Relaxed surfaces of Cr5B3 (I4/mcm)

Miller indices refer to the conventional cell with roughly a = 5.4 Å, c = 9.9 Å. A slab's termination, or an adsorbate's site, needn't be the most stable one. Unless it was free, the lattice is the bulk crystal's, which may come from another functional.

A (213) slab with Cl added as an adsorbate (B48ClCr80), relaxed in r2SCAN with the first 65 atoms held:
129
Lattice="6.2409 0 0 -1.551 23.736 0 0 0 22.0744" pbc="T T F"
Cr -1.325 23.699 6.049
B 0.594 5.729 6.548
B 4.26 7.794 6.605
B 1.159 8.789 6.594
B 2.915 17.581 6.553
B 0.35 19.651 6.609
B 3.511 20.603 6.595
Cr 2.339 4.551 6.67
Cr 4.66 16.403 6.679
Cr 3.896 0.348 6.766
Cr -0.063 12.229 6.809
B 3.456 22.302 6.752
Cr 1.521 1.706 6.912
B 5.561 1.68 6.925
Cr 0.095 3.714 6.889
B 1.131 10.467 6.902
Cr 2.42 15.564 6.903
Cr -0.827 21.426 6.926
Cr 4.641 5.706 7.018
Cr 3.07 9.546 6.968
Cr 3.856 13.574 6.951
Cr 0.727 17.562 7.026
Cr 2.277 7.025 7.086
Cr 5.447 9.546 7.129
B 1.662 13.556 7.063
Cr 4.616 18.858 7.094
Cr 1.55 21.405 7.108
B 0.398 23.27 7.327
Cr 3.894 3.002 7.351
B 4.309 11.398 7.373
Cr -0.027 14.867 7.385
Cr -0.06 7.413 7.643
Cr 2.271 19.272 7.643
Cr 2.313 11.819 8.155
Cr 4.664 23.699 8.272
B 1.946 3.326 8.369
B 4.262 15.19 8.39
B 4.531 1.303 8.469
B 5.074 4.313 8.542
B 0.633 13.168 8.495
B 1.158 16.18 8.555
Cr 0.773 5.212 8.686
Cr 3.873 7.831 8.683
Cr 1.516 9.147 8.704
Cr 3.097 17.071 8.699
Cr -0.017 19.693 8.693
Cr 3.86 21.013 8.708
Cr 2.363 22.969 8.737
Cr 0.006 11.11 8.751
Cr 2.369 1.183 8.909
Cr 4.687 13.065 8.904
Cr -0.031 2.508 8.972
Cr 3.114 5.147 8.992
B 5.066 6.06 9.033
Cr 2.291 14.396 9.02
Cr -0.795 17.006 9
B 1.155 17.927 9.045
B 5.614 9.021 9.098
B 1.72 20.884 9.091
B 1.933 7.003 9.35
Cr 3.924 10.36 9.329
B 4.271 18.883 9.316
Cr 0.027 22.23 9.317
Cr 3.894 2.928 9.766
Cr 0.002 14.799 9.808
Cr -0.026 7.367 10.247
B 1.964 10.724 10.225
Cr 2.319 19.233 10.258
B 4.319 22.587 10.257
B 4.525 8.707 10.477
B 5.072 11.668 10.542
B 0.626 20.577 10.483
B 1.185 23.538 10.527
Cr 4.686 0.714 10.552
Cr 1.595 3.329 10.569
Cr 0.783 12.58 10.582
Cr 3.927 15.219 10.604
Cr 5.443 4.664 10.656
Cr 1.528 16.545 10.667
Cr 3.894 6.619 10.823
Cr -0.02 18.494 10.836
Cr 0.795 0.666 10.902
Cr 2.382 8.578 10.87
Cr 0.025 9.896 10.891
Cr 3.123 12.514 10.888
Cr 4.725 20.457 10.867
Cr 2.362 21.771 10.878
B 2.724 1.548 11.013
B 5.063 13.415 11.032
B 3.268 4.563 11.061
B -0.635 16.425 11.106
B 5.868 2.533 11.209
B 1.951 14.401 11.206
Cr 3.922 17.767 11.302
Cr 1.584 5.897 11.412
Cr 3.959 10.313 11.932
Cr 0.081 22.186 11.923
Cr 3.893 2.845 12.156
B -0.411 6.314 12.197
Cr 0.003 14.726 12.224
B 1.947 18.195 12.25
Cr 4.697 8.183 12.445
Cr 3.2 0.17 12.541
B 2.268 4.179 12.488
Cr 1.622 10.7 12.49
Cr 0.793 20.062 12.469
Cr 3.966 22.635 12.469
Cr 0.11 4.191 12.633
Cr 0.827 8.181 12.608
Cr -0.743 12.021 12.557
B 4.576 16.049 12.649
Cr 3.173 20.04 12.647
B 2.77 7.259 12.67
Cr 3.802 14.014 12.685
Cr 2.374 16.023 12.663
Cr 1.545 2.162 12.782
Cr 3.958 5.502 12.752
Cr -0.001 17.384 12.807
B -1.112 19.166 12.823
Cr 1.558 13.176 12.904
B 0.995 0.126 12.992
Cr 5.472 1.324 12.964
B 2.739 8.937 12.98
B -0.361 9.934 12.97
B 3.304 11.999 13.026
B -1.171 20.869 12.973
B 1.995 21.812 12.96
Cr 3.672 17.768 13.525
Cl 0.145 2.794 14.574

A (213) slab with Cl added as an adsorbate (B48ClCr80), relaxed in r2SCAN with the first 65 atoms held:
129
Lattice="6.2409 0 0 -1.551 23.736 0 0 0 22.0744" pbc="T T F"
Cr -1.325 23.699 6.049
B 0.594 5.729 6.548
B 4.26 7.794 6.605
B 1.159 8.789 6.594
B 2.915 17.581 6.553
B 0.35 19.651 6.609
B 3.511 20.603 6.595
Cr 2.339 4.551 6.67
Cr 4.66 16.403 6.679
Cr 3.896 0.348 6.766
Cr -0.063 12.229 6.809
B 3.456 22.302 6.752
Cr 1.521 1.706 6.912
B 5.561 1.68 6.925
Cr 0.095 3.714 6.889
B 1.131 10.467 6.902
Cr 2.42 15.564 6.903
Cr -0.827 21.426 6.926
Cr 4.641 5.706 7.018
Cr 3.07 9.546 6.968
Cr 3.856 13.574 6.951
Cr 0.727 17.562 7.026
Cr 2.277 7.025 7.086
Cr 5.447 9.546 7.129
B 1.662 13.556 7.063
Cr 4.616 18.858 7.094
Cr 1.55 21.405 7.108
B 0.398 23.27 7.327
Cr 3.894 3.002 7.351
B 4.309 11.398 7.373
Cr -0.027 14.867 7.385
Cr -0.06 7.413 7.643
Cr 2.271 19.272 7.643
Cr 2.313 11.819 8.155
Cr 4.664 23.699 8.272
B 1.946 3.326 8.369
B 4.262 15.19 8.39
B 4.531 1.303 8.469
B 5.074 4.313 8.542
B 0.633 13.168 8.495
B 1.158 16.18 8.555
Cr 0.773 5.212 8.686
Cr 3.873 7.831 8.683
Cr 1.516 9.147 8.704
Cr 3.097 17.071 8.699
Cr -0.017 19.693 8.693
Cr 3.86 21.013 8.708
Cr 2.363 22.969 8.737
Cr 0.006 11.11 8.751
Cr 2.369 1.183 8.909
Cr 4.687 13.065 8.904
Cr -0.031 2.508 8.972
Cr 3.114 5.147 8.992
B 5.066 6.06 9.033
Cr 2.291 14.396 9.02
Cr -0.795 17.006 9
B 1.155 17.927 9.045
B 5.614 9.021 9.098
B 1.72 20.884 9.091
B 1.933 7.003 9.35
Cr 3.924 10.36 9.329
B 4.271 18.883 9.316
Cr 0.027 22.23 9.317
Cr 3.894 2.928 9.766
Cr 0.002 14.799 9.808
Cr -0.028 7.367 10.245
B 1.961 10.724 10.223
Cr 2.32 19.236 10.247
B 4.317 22.58 10.258
B 4.523 8.706 10.477
B 5.072 11.668 10.541
B 0.626 20.582 10.477
B 1.192 23.536 10.529
Cr 4.693 0.719 10.575
Cr 1.605 3.33 10.556
Cr 0.787 12.581 10.583
Cr 3.927 15.226 10.607
Cr 5.45 4.661 10.67
Cr 1.522 16.536 10.672
Cr 3.889 6.616 10.824
Cr -0.021 18.497 10.835
Cr 0.8 0.656 10.875
Cr 2.38 8.579 10.871
Cr 0.021 9.897 10.891
Cr 3.12 12.518 10.878
Cr 4.726 20.45 10.865
Cr 2.366 21.772 10.88
B 2.74 1.546 11.02
B 5.06 13.413 11.026
B 3.264 4.558 11.079
B -0.633 16.429 11.121
B 5.875 2.537 11.185
B 1.946 14.421 11.222
Cr 3.938 17.758 11.311
Cr 1.584 5.907 11.418
Cr 3.953 10.314 11.932
Cr 0.075 22.189 11.927
B 1.952 18.202 12.143
Cr 3.923 2.859 12.189
B -0.413 6.329 12.202
Cr -0.021 14.716 12.218
Cr 4.69 8.181 12.446
Cr 3.17 0.161 12.548
B 2.236 4.169 12.512
Cr 1.619 10.696 12.488
Cr 0.803 20.062 12.451
Cr 3.975 22.598 12.479
Cr 0.041 4.154 12.623
Cr 0.826 8.181 12.608
Cr -0.749 12.019 12.555
Cr 1.477 2.161 12.671
B 2.765 7.259 12.674
Cr 3.779 14.024 12.663
Cr 2.374 16.004 12.734
B 4.572 16.069 12.67
Cr 3.181 20.016 12.65
Cr 3.959 5.497 12.766
Cr 0.017 17.359 12.843
B -1.104 19.142 12.823
Cr 5.479 1.32 12.895
Cr 1.532 13.152 12.891
B 0.983 0.144 13.021
B 2.738 8.936 12.982
B -0.366 9.933 12.97
B 3.301 12.006 13.02
B -1.157 20.85 12.972
B 2.001 21.799 12.961
Cr 3.62 17.8 13.599
Cl 1.805 16.885 14.83

A (213) slab with Cl added as an adsorbate (B48ClCr80), relaxed in r2SCAN with the first 65 atoms held:
129
Lattice="6.2409 0 0 -1.551 23.736 0 0 0 22.0744" pbc="T T F"
Cr -1.325 23.699 6.049
B 0.594 5.729 6.548
B 4.26 7.794 6.605
B 1.159 8.789 6.594
B 2.915 17.581 6.553
B 0.35 19.651 6.609
B 3.511 20.603 6.595
Cr 2.339 4.551 6.67
Cr 4.66 16.403 6.679
Cr 3.896 0.348 6.766
Cr -0.063 12.229 6.809
B 3.456 22.302 6.752
Cr 1.521 1.706 6.912
B 5.561 1.68 6.925
Cr 0.095 3.714 6.889
B 1.131 10.467 6.902
Cr 2.42 15.564 6.903
Cr -0.827 21.426 6.926
Cr 4.641 5.706 7.018
Cr 3.07 9.546 6.968
Cr 3.856 13.574 6.951
Cr 0.727 17.562 7.026
Cr 2.277 7.025 7.086
Cr 5.447 9.546 7.129
B 1.662 13.556 7.063
Cr 4.616 18.858 7.094
Cr 1.55 21.405 7.108
B 0.398 23.27 7.327
Cr 3.894 3.002 7.351
B 4.309 11.398 7.373
Cr -0.027 14.867 7.385
Cr -0.06 7.413 7.643
Cr 2.271 19.272 7.643
Cr 2.313 11.819 8.155
Cr 4.664 23.699 8.272
B 1.946 3.326 8.369
B 4.262 15.19 8.39
B 4.531 1.303 8.469
B 5.074 4.313 8.542
B 0.633 13.168 8.495
B 1.158 16.18 8.555
Cr 0.773 5.212 8.686
Cr 3.873 7.831 8.683
Cr 1.516 9.147 8.704
Cr 3.097 17.071 8.699
Cr -0.017 19.693 8.693
Cr 3.86 21.013 8.708
Cr 2.363 22.969 8.737
Cr 0.006 11.11 8.751
Cr 2.369 1.183 8.909
Cr 4.687 13.065 8.904
Cr -0.031 2.508 8.972
Cr 3.114 5.147 8.992
B 5.066 6.06 9.033
Cr 2.291 14.396 9.02
Cr -0.795 17.006 9
B 1.155 17.927 9.045
B 5.614 9.021 9.098
B 1.72 20.884 9.091
B 1.933 7.003 9.35
Cr 3.924 10.36 9.329
B 4.271 18.883 9.316
Cr 0.027 22.23 9.317
Cr 3.894 2.928 9.766
Cr 0.002 14.799 9.808
Cr -0.027 7.367 10.245
B 1.965 10.728 10.224
Cr 2.315 19.235 10.257
B 4.315 22.582 10.258
B 4.523 8.705 10.475
B 5.067 11.669 10.534
B 0.624 20.581 10.483
B 1.19 23.538 10.529
Cr 4.691 0.722 10.573
Cr 1.605 3.332 10.555
Cr 0.779 12.581 10.581
Cr 3.928 15.212 10.61
Cr 5.45 4.661 10.67
Cr 1.524 16.543 10.666
Cr 3.888 6.615 10.82
Cr -0.021 18.497 10.835
Cr 0.799 0.657 10.875
Cr 2.377 8.578 10.868
Cr 0.02 9.904 10.89
Cr 3.124 12.52 10.88
Cr 4.725 20.456 10.866
Cr 2.361 21.771 10.881
B 2.738 1.548 11.019
B 5.059 13.417 11.039
B 3.264 4.558 11.079
B -0.639 16.434 11.096
B 5.875 2.537 11.184
B 1.946 14.396 11.21
Cr 3.919 17.778 11.295
Cr 1.584 5.905 11.419
Cr 3.961 10.31 11.924
Cr 0.074 22.195 11.93
Cr 3.923 2.86 12.189
B -0.412 6.328 12.201
Cr 0.007 14.772 12.223
B 1.948 18.197 12.247
Cr 4.69 8.177 12.443
Cr 3.17 0.168 12.549
B 2.235 4.17 12.513
Cr 1.628 10.695 12.475
Cr 0.795 20.063 12.466
Cr 3.969 22.61 12.48
Cr 0.04 4.153 12.623
Cr 0.827 8.175 12.603
Cr -0.779 11.991 12.557
B 4.567 16.083 12.61
Cr 3.171 20.044 12.649
Cr 1.477 2.163 12.672
B 2.765 7.258 12.672
Cr 2.394 16.022 12.662
Cr 3.96 5.498 12.764
Cr 3.821 14.011 12.774
Cr -0.001 17.401 12.8
B -1.113 19.171 12.824
Cr 5.478 1.326 12.897
Cr 1.632 13.214 12.942
B 0.981 0.148 13.022
B 2.737 8.936 12.975
B -0.363 9.921 12.969
B 3.266 11.969 13.006
B -1.167 20.869 12.979
B 1.994 21.816 12.966
Cr 3.664 17.769 13.524
Cl -0.353 13.559 14.277

A (213) slab with Cl added as an adsorbate (B48ClCr80), relaxed in r2SCAN with the first 65 atoms held:
129
Lattice="6.2409 0 0 -1.551 23.736 0 0 0 22.0744" pbc="T T F"
Cr -1.325 23.699 6.049
B 0.594 5.729 6.548
B 4.26 7.794 6.605
B 1.159 8.789 6.594
B 2.915 17.581 6.553
B 0.35 19.651 6.609
B 3.511 20.603 6.595
Cr 2.339 4.551 6.67
Cr 4.66 16.403 6.679
Cr 3.896 0.348 6.766
Cr -0.063 12.229 6.809
B 3.456 22.302 6.752
Cr 1.521 1.706 6.912
B 5.561 1.68 6.925
Cr 0.095 3.714 6.889
B 1.131 10.467 6.902
Cr 2.42 15.564 6.903
Cr -0.827 21.426 6.926
Cr 4.641 5.706 7.018
Cr 3.07 9.546 6.968
Cr 3.856 13.574 6.951
Cr 0.727 17.562 7.026
Cr 2.277 7.025 7.086
Cr 5.447 9.546 7.129
B 1.662 13.556 7.063
Cr 4.616 18.858 7.094
Cr 1.55 21.405 7.108
B 0.398 23.27 7.327
Cr 3.894 3.002 7.351
B 4.309 11.398 7.373
Cr -0.027 14.867 7.385
Cr -0.06 7.413 7.643
Cr 2.271 19.272 7.643
Cr 2.313 11.819 8.155
Cr 4.664 23.699 8.272
B 1.946 3.326 8.369
B 4.262 15.19 8.39
B 4.531 1.303 8.469
B 5.074 4.313 8.542
B 0.633 13.168 8.495
B 1.158 16.18 8.555
Cr 0.773 5.212 8.686
Cr 3.873 7.831 8.683
Cr 1.516 9.147 8.704
Cr 3.097 17.071 8.699
Cr -0.017 19.693 8.693
Cr 3.86 21.013 8.708
Cr 2.363 22.969 8.737
Cr 0.006 11.11 8.751
Cr 2.369 1.183 8.909
Cr 4.687 13.065 8.904
Cr -0.031 2.508 8.972
Cr 3.114 5.147 8.992
B 5.066 6.06 9.033
Cr 2.291 14.396 9.02
Cr -0.795 17.006 9
B 1.155 17.927 9.045
B 5.614 9.021 9.098
B 1.72 20.884 9.091
B 1.933 7.003 9.35
Cr 3.924 10.36 9.329
B 4.271 18.883 9.316
Cr 0.027 22.23 9.317
Cr 3.894 2.928 9.766
Cr 0.002 14.799 9.808
Cr -0.028 7.366 10.245
B 1.963 10.725 10.225
Cr 2.316 19.231 10.266
B 4.313 22.579 10.26
B 4.524 8.706 10.477
B 5.073 11.668 10.542
B 0.621 20.579 10.482
B 1.19 23.535 10.529
Cr 4.691 0.719 10.576
Cr 1.605 3.33 10.555
Cr 0.786 12.583 10.585
Cr 3.923 15.227 10.606
Cr 5.45 4.661 10.671
Cr 1.544 16.55 10.679
Cr 3.889 6.616 10.824
Cr -0.027 18.496 10.827
Cr 0.798 0.654 10.876
Cr 2.382 8.58 10.871
Cr 0.024 9.896 10.891
Cr 3.124 12.518 10.888
Cr 4.714 20.448 10.873
Cr 2.361 21.769 10.884
B 2.738 1.544 11.02
B 5.064 13.416 11.029
B 3.263 4.557 11.079
B -0.635 16.426 11.098
B 5.874 2.536 11.186
B 1.951 14.414 11.222
Cr 3.925 17.76 11.239
Cr 1.584 5.907 11.419
Cr 3.959 10.314 11.933
Cr 0.068 22.185 11.926
Cr 3.922 2.857 12.189
B -0.412 6.329 12.201
Cr -0.01 14.731 12.221
B 1.973 18.179 12.294
Cr 4.691 8.181 12.447
Cr 3.167 0.158 12.549
B 2.235 4.168 12.512
Cr 1.62 10.702 12.489
Cr 0.783 20.041 12.455
Cr 3.968 22.596 12.484
Cr 0.041 4.154 12.623
Cr 0.826 8.181 12.607
Cr -0.739 12.021 12.557
B 4.57 16.07 12.638
Cr 1.475 2.159 12.672
B 2.766 7.26 12.673
Cr 3.803 14.011 12.675
Cr 2.416 16.048 12.688
Cr 3.172 20.013 12.665
Cr 3.959 5.498 12.765
Cr -0.02 17.382 12.798
B -1.135 19.141 12.781
Cr 5.477 1.32 12.897
Cr 1.553 13.174 12.901
B 0.98 0.141 13.02
B 2.738 8.938 12.98
B -0.363 9.932 12.97
B 3.303 11.998 13.025
B -1.163 20.847 12.973
B 1.99 21.796 12.959
Cr 3.711 17.759 13.66
Cl 3.392 17.596 15.758

A (213) slab with Cl added as an adsorbate (B48ClCr80), relaxed in HSE06+D4 with the first 65 atoms held:
129
Lattice="6.2409 0 0 -1.551 23.736 0 0 0 22.0744" pbc="T T F"
Cr -1.325 23.699 6.049
B 0.594 5.729 6.548
B 4.26 7.794 6.605
B 1.159 8.789 6.594
B 2.915 17.581 6.553
B 0.35 19.651 6.609
B 3.511 20.603 6.595
Cr 2.339 4.551 6.67
Cr 4.66 16.403 6.679
Cr 3.896 0.348 6.766
Cr -0.063 12.229 6.809
B 3.456 22.302 6.752
Cr 1.521 1.706 6.912
B 5.561 1.68 6.925
Cr 0.095 3.714 6.889
B 1.131 10.467 6.902
Cr 2.42 15.564 6.903
Cr -0.827 21.426 6.926
Cr 4.641 5.706 7.018
Cr 3.07 9.546 6.968
Cr 3.856 13.574 6.951
Cr 0.727 17.562 7.026
Cr 2.277 7.025 7.086
Cr 5.447 9.546 7.129
B 1.662 13.556 7.063
Cr 4.616 18.858 7.094
Cr 1.55 21.405 7.108
B 0.398 23.27 7.327
Cr 3.894 3.002 7.351
B 4.309 11.398 7.373
Cr -0.027 14.867 7.385
Cr -0.06 7.413 7.643
Cr 2.271 19.272 7.643
Cr 2.313 11.819 8.155
Cr 4.664 23.699 8.272
B 1.946 3.326 8.369
B 4.262 15.19 8.39
B 4.531 1.303 8.469
B 5.074 4.313 8.542
B 0.633 13.168 8.495
B 1.158 16.18 8.555
Cr 0.773 5.212 8.686
Cr 3.873 7.831 8.683
Cr 1.516 9.147 8.704
Cr 3.097 17.071 8.699
Cr -0.017 19.693 8.693
Cr 3.86 21.013 8.708
Cr 2.363 22.969 8.737
Cr 0.006 11.11 8.751
Cr 2.369 1.183 8.909
Cr 4.687 13.065 8.904
Cr -0.031 2.508 8.972
Cr 3.114 5.147 8.992
B 5.066 6.06 9.033
Cr 2.291 14.396 9.02
Cr -0.795 17.006 9
B 1.155 17.927 9.045
B 5.614 9.021 9.098
B 1.72 20.884 9.091
B 1.933 7.003 9.35
Cr 3.924 10.36 9.329
B 4.271 18.883 9.316
Cr 0.027 22.23 9.317
Cr 3.894 2.928 9.766
Cr 0.002 14.799 9.808
Cr -0.027 7.366 10.215
B 1.968 10.722 10.177
Cr 2.309 19.227 10.22
B 4.32 22.592 10.216
B 4.522 8.704 10.444
Cr 4.682 0.703 10.513
Cr 1.598 3.312 10.533
B 5.072 11.658 10.504
B 0.621 20.578 10.451
B 1.18 23.529 10.488
Cr 5.448 4.664 10.631
Cr 0.792 12.568 10.565
Cr 3.932 15.204 10.566
Cr 1.539 16.551 10.656
Cr 0.786 0.676 10.838
Cr 3.882 6.623 10.79
Cr 2.369 8.577 10.83
Cr 3.118 12.512 10.831
Cr -0.041 18.496 10.804
Cr 4.709 20.464 10.814
Cr 2.366 21.769 10.842
Cr 0.033 9.9 10.857
B 2.718 1.545 10.992
B 3.267 4.565 11.025
B 5.067 13.398 11.01
B -0.65 16.429 11.068
B 5.849 2.537 11.154
B 1.946 14.404 11.154
Cr 3.892 17.768 11.265
Cr 1.573 5.888 11.364
Cr 3.938 10.303 11.87
Cr 0.062 22.191 11.87
Cr 3.854 2.82 12.111
B 5.782 6.323 12.128
Cr -0.003 14.71 12.158
B 1.917 18.218 12.192
B 2.262 4.185 12.429
Cr 4.675 8.201 12.383
Cr 1.621 10.676 12.432
Cr 0.775 20.09 12.4
Cr 3.966 22.633 12.399
Cr 3.17 0.148 12.477
Cr 0.134 4.226 12.546
Cr 0.821 8.184 12.495
Cr 5.445 11.997 12.499
Cr 3.159 20.065 12.55
B 2.748 7.253 12.593
Cr 3.743 14.029 12.559
Cr 2.352 16.041 12.587
B 4.561 16.053 12.571
Cr 1.48 2.183 12.702
Cr 3.926 5.522 12.7
Cr -0.032 17.421 12.718
B -1.131 19.177 12.741
Cr 1.525 13.172 12.805
B 0.982 0.14 12.906
Cr 5.442 1.303 12.854
B 2.724 8.93 12.914
B -0.362 9.948 12.896
B 3.282 12.006 12.928
B -1.188 20.879 12.901
B 1.99 21.826 12.892
Cr 3.646 17.782 13.424
Cl 0.067 2.806 14.437

A (213) slab with Cl added as an adsorbate (B48ClCr80), relaxed in HSE06+D4 with the first 65 atoms held:
129
Lattice="6.2409 0 0 -1.551 23.736 0 0 0 22.0744" pbc="T T F"
Cr -1.325 23.699 6.049
B 0.594 5.729 6.548
B 4.26 7.794 6.605
B 1.159 8.789 6.594
B 2.915 17.581 6.553
B 0.35 19.651 6.609
B 3.511 20.603 6.595
Cr 2.339 4.551 6.67
Cr 4.66 16.403 6.679
Cr 3.896 0.348 6.766
Cr -0.063 12.229 6.809
B 3.456 22.302 6.752
Cr 1.521 1.706 6.912
B 5.561 1.68 6.925
Cr 0.095 3.714 6.889
B 1.131 10.467 6.902
Cr 2.42 15.564 6.903
Cr -0.827 21.426 6.926
Cr 4.641 5.706 7.018
Cr 3.07 9.546 6.968
Cr 3.856 13.574 6.951
Cr 0.727 17.562 7.026
Cr 2.277 7.025 7.086
Cr 5.447 9.546 7.129
B 1.662 13.556 7.063
Cr 4.616 18.858 7.094
Cr 1.55 21.405 7.108
B 0.398 23.27 7.327
Cr 3.894 3.002 7.351
B 4.309 11.398 7.373
Cr -0.027 14.867 7.385
Cr -0.06 7.413 7.643
Cr 2.271 19.272 7.643
Cr 2.313 11.819 8.155
Cr 4.664 23.699 8.272
B 1.946 3.326 8.369
B 4.262 15.19 8.39
B 4.531 1.303 8.469
B 5.074 4.313 8.542
B 0.633 13.168 8.495
B 1.158 16.18 8.555
Cr 0.773 5.212 8.686
Cr 3.873 7.831 8.683
Cr 1.516 9.147 8.704
Cr 3.097 17.071 8.699
Cr -0.017 19.693 8.693
Cr 3.86 21.013 8.708
Cr 2.363 22.969 8.737
Cr 0.006 11.11 8.751
Cr 2.369 1.183 8.909
Cr 4.687 13.065 8.904
Cr -0.031 2.508 8.972
Cr 3.114 5.147 8.992
B 5.066 6.06 9.033
Cr 2.291 14.396 9.02
Cr -0.795 17.006 9
B 1.155 17.927 9.045
B 5.614 9.021 9.098
B 1.72 20.884 9.091
B 1.933 7.003 9.35
Cr 3.924 10.36 9.329
B 4.271 18.883 9.316
Cr 0.027 22.23 9.317
Cr 3.894 2.928 9.766
Cr 0.002 14.799 9.808
Cr -0.035 7.362 10.21
B 1.963 10.724 10.175
Cr 2.308 19.227 10.205
B 4.315 22.577 10.215
B 4.517 8.704 10.443
B 0.621 20.582 10.441
Cr 1.622 3.31 10.526
B 5.069 11.66 10.5
B 1.189 23.524 10.486
Cr 4.693 0.703 10.553
Cr 0.794 12.569 10.565
Cr 3.932 15.211 10.565
Cr 1.528 16.536 10.648
Cr 5.462 4.663 10.663
Cr 0.798 0.657 10.805
Cr 3.868 6.62 10.788
Cr 2.361 8.579 10.833
Cr 3.11 12.514 10.819
Cr -0.034 18.5 10.803
Cr 4.713 20.451 10.817
Cr 2.369 21.771 10.846
Cr 0.025 9.902 10.856
B 2.749 1.533 11.004
B 3.262 4.565 11.047
B 5.061 13.399 11.009
B 5.873 2.535 11.122
B -0.644 16.431 11.085
B 1.94 14.427 11.173
Cr 3.915 17.761 11.275
Cr 1.563 5.905 11.371
Cr 3.932 10.308 11.864
Cr 0.055 22.185 11.864
Cr 3.933 2.85 12.13
B 5.777 6.35 12.131
B 1.922 18.228 12.066
Cr -0.022 14.697 12.153
Cr 4.663 8.204 12.381
Cr 1.612 10.668 12.426
Cr 0.787 20.092 12.382
Cr 3.992 22.578 12.409
Cr 3.118 0.142 12.489
B 2.225 4.177 12.451
Cr 0.821 8.177 12.5
Cr 5.42 11.994 12.5
Cr 3.71 14.048 12.541
Cr 1.434 2.182 12.557
Cr 0.008 4.167 12.566
B 2.743 7.258 12.6
B 4.564 16.063 12.595
Cr 3.174 20.035 12.551
Cr 3.926 5.533 12.712
Cr 2.368 16.037 12.658
B -1.119 19.143 12.728
Cr 5.474 1.334 12.793
Cr 1.508 13.157 12.799
Cr -0.017 17.377 12.756
B 0.973 0.158 12.921
B 2.721 8.933 12.918
B -0.366 9.943 12.896
B 3.28 12.014 12.919
B -1.169 20.849 12.902
B 2.008 21.812 12.89
Cr 3.576 17.792 13.513
Cl 1.679 16.955 14.674
